Relaxed point defects in BaLaCuS3 (Pnma)

Each is one defect in a periodic cell, named by the atoms that it adds and removes. Nearby atoms may have rearranged, and its site needn't be the most stable one. Unless it was free, the lattice is the bulk crystal's, which may come from another functional.

One S vacancy (Ba12Cu12La12S35), relaxed in r2SCAN:
71
Lattice="-11.3663 0 0 0 0 -11.8324 -11.3663 -12.7301 -11.8324" pbc="T T T"
La -11.55 -11.669 -21.604
S -14.5 -11.669 -21.236
Cu -19.881 -10.447 -21.216
Cu -14.151 -9.544 -20.212
La -17.102 -11.669 -19.895
S -11.926 -9.578 -19.538
S -15.744 -9.526 -18.442
Ba -9.275 -9.516 -17.898
Ba -13.429 -11.669 -17.65
Ba -13.44 -7.419 -17.643
S -18.374 -11.669 -17.132
S -6.963 -7.422 -17.036
S -10.774 -11.669 -16
S -10.775 -7.434 -15.97
La -16.919 -9.539 -15.63
La -5.568 -5.304 -15.581
Cu -19.93 -11.669 -15.349
S -13.915 -9.544 -15.324
Cu -8.561 -7.404 -15.275
S -13.93 -5.304 -15.288
Cu -14.238 -11.669 -14.317
S -19.61 -9.542 -14.3
Cu -14.245 -7.44 -14.28
Cu -2.879 -3.168 -14.28
S -8.235 -5.304 -14.226
La -11.24 -9.553 -13.98
La -11.231 -5.304 -13.966
S -16.444 -11.669 -13.656
S -16.472 -7.447 -13.604
S -5.105 -3.162 -13.604
S -12.673 -11.669 -12.553
S -12.629 -7.449 -12.529
S -12.629 -3.16 -12.529
Ba -19.085 -11.669 -12.097
Ba -7.791 -7.464 -11.852
Ba -7.791 -3.144 -11.852
Ba -15.008 -9.544 -11.711
Ba -14.961 -5.304 -11.73
Ba -3.642 -1.065 -11.711
S -10.043 -9.604 -11.07
S -10.089 -5.304 -11.124
S -10.043 -1.005 -11.07
S -6.257 -5.304 -10.063
S -17.738 -9.6 -9.973
S -6.372 -1.009 -9.973
La -11.453 -7.431 -9.668
La -11.453 -3.178 -9.668
S -14.495 -7.435 -9.399
S -3.128 -3.173 -9.399
Cu -8.514 -0.162 -9.384
Cu -8.473 -5.304 -9.318
S -8.794 -7.383 -8.352
Cu -14.187 -5.304 -8.373
S -8.794 -3.225 -8.352
Cu -2.785 -1.064 -8.38
La -17.197 -7.415 -8.051
La -5.831 -3.193 -8.051
S -11.969 -5.304 -7.698
S -11.926 -1.031 -7.706
S -15.774 -5.304 -6.609
S -4.378 -1.083 -6.609
Ba -9.275 -1.092 -6.066
Ba -9.293 -5.304 -6.03
Ba -13.44 -3.189 -5.811
S -6.963 -3.187 -5.204
S -10.775 -3.174 -4.138
La -5.552 -1.069 -3.798
S -2.549 -1.064 -3.491
Cu -8.561 -3.205 -3.443
S -8.244 -1.066 -2.468
La -11.24 -1.055 -2.148
